Relaxed crystal structures

Bi3O2S2Cl (P4/nmm), relaxed in r2SCAN+rVV10:
{"group": "P4/nmm", "origin": 2, "cell": {"a": 3.93, "c": 21.231}, "sites": [["O", "4f", 0.75, 0.25, 0.1712], ["Bi", "2c", 0.25, 0.25, 0.2302], ["Bi", "2c", 0.25, 0.25, 0.8872], ["Cl", "2c", 0.25, 0.25, 0.0508], ["Bi", "2c", 0.25, 0.25, 0.5877], ["S", "2c", 0.25, 0.25, 0.7056], ["S", "2c", 0.25, 0.25, 0.4303]]}

BiSbOS2 (P21/m), relaxed in r2SCAN+rVV10:
{"group": "P2_1/m", "cell": {"a": 3.974, "b": 3.882, "c": 13.651, "beta": 91.9}, "sites": [["O", "2e", 0.7504, 0.25, 0.0009], ["Bi", "2e", 0.2635, 0.25, 0.0923], ["Sb", "2e", 0.241, 0.25, 0.6338], ["S", "2e", 0.2292, 0.25, 0.8094], ["S", "2e", 0.3407, 0.25, 0.3816]]}

Bi6O4S5 (I4/mmm), relaxed in r2SCAN+rVV10:
{"group": "I4/mmm", "cell": {"a": 3.909, "c": 39.851}, "sites": [["Bi", "4e", 0, 0, 0.0428], ["Bi", "4e", 0, 0, 0.2029], ["Bi", "4e", 0, 0, 0.3943], ["O", "8g", 0, 0.5, 0.0741], ["S", "4e", 0, 0, 0.1401], ["S", "4e", 0, 0, 0.287], ["S", "2b", 0, 0, 0.5]]}

Bi3O2S2Cl (I4mm), relaxed in r2SCAN+rVV10:
{"group": "I4mm", "cell": {"a": 3.918, "c": 21.737}, "sites": [["O", "4b", 0, 0.5, 0], ["Bi", "2a", 0, 0, 0.0612], ["S", "2a", 0, 0, 0.6185], ["Bi", "2a", 0, 0, 0.7363], ["S", "2a", 0, 0, 0.2493], ["Bi", "2a", 0, 0, 0.4458], ["Cl", "2a", 0, 0, 0.878]]}

Bi3O2S2I (I4mm), relaxed in r2SCAN+rVV10:
{"group": "I4mm", "cell": {"a": 3.955, "c": 23.374}, "sites": [["O", "4b", 0, 0.5, 0], ["Bi", "2a", 0, 0, 0.0565], ["S", "2a", 0, 0, 0.6086], ["Bi", "2a", 0, 0, 0.7175], ["S", "2a", 0, 0, 0.2247], ["Bi", "2a", 0, 0, 0.4501], ["I", "2a", 0, 0, 0.8658]]}

Bi5O4S2Cl3 (I4mm), relaxed in r2SCAN+rVV10:
{"group": "I4mm", "cell": {"a": 3.907, "c": 36.451}, "sites": [["O", "4b", 0, 0.5, 0], ["O", "4b", 0, 0.5, 0.2998], ["Bi", "2a", 0, 0, 0.0356], ["Bi", "2a", 0, 0, 0.6409], ["Bi", "2a", 0, 0, 0.2666], ["Bi", "2a", 0, 0, 0.835], ["Bi", "2a", 0, 0, 0.4667], ["S", "2a", 0, 0, 0.5715], ["S", "2a", 0, 0, 0.1519], ["Cl", "2a", 0, 0, 0.7284], ["Cl", "2a", 0, 0, 0.3689], ["Cl", "2a", 0, 0, 0.9278]]}
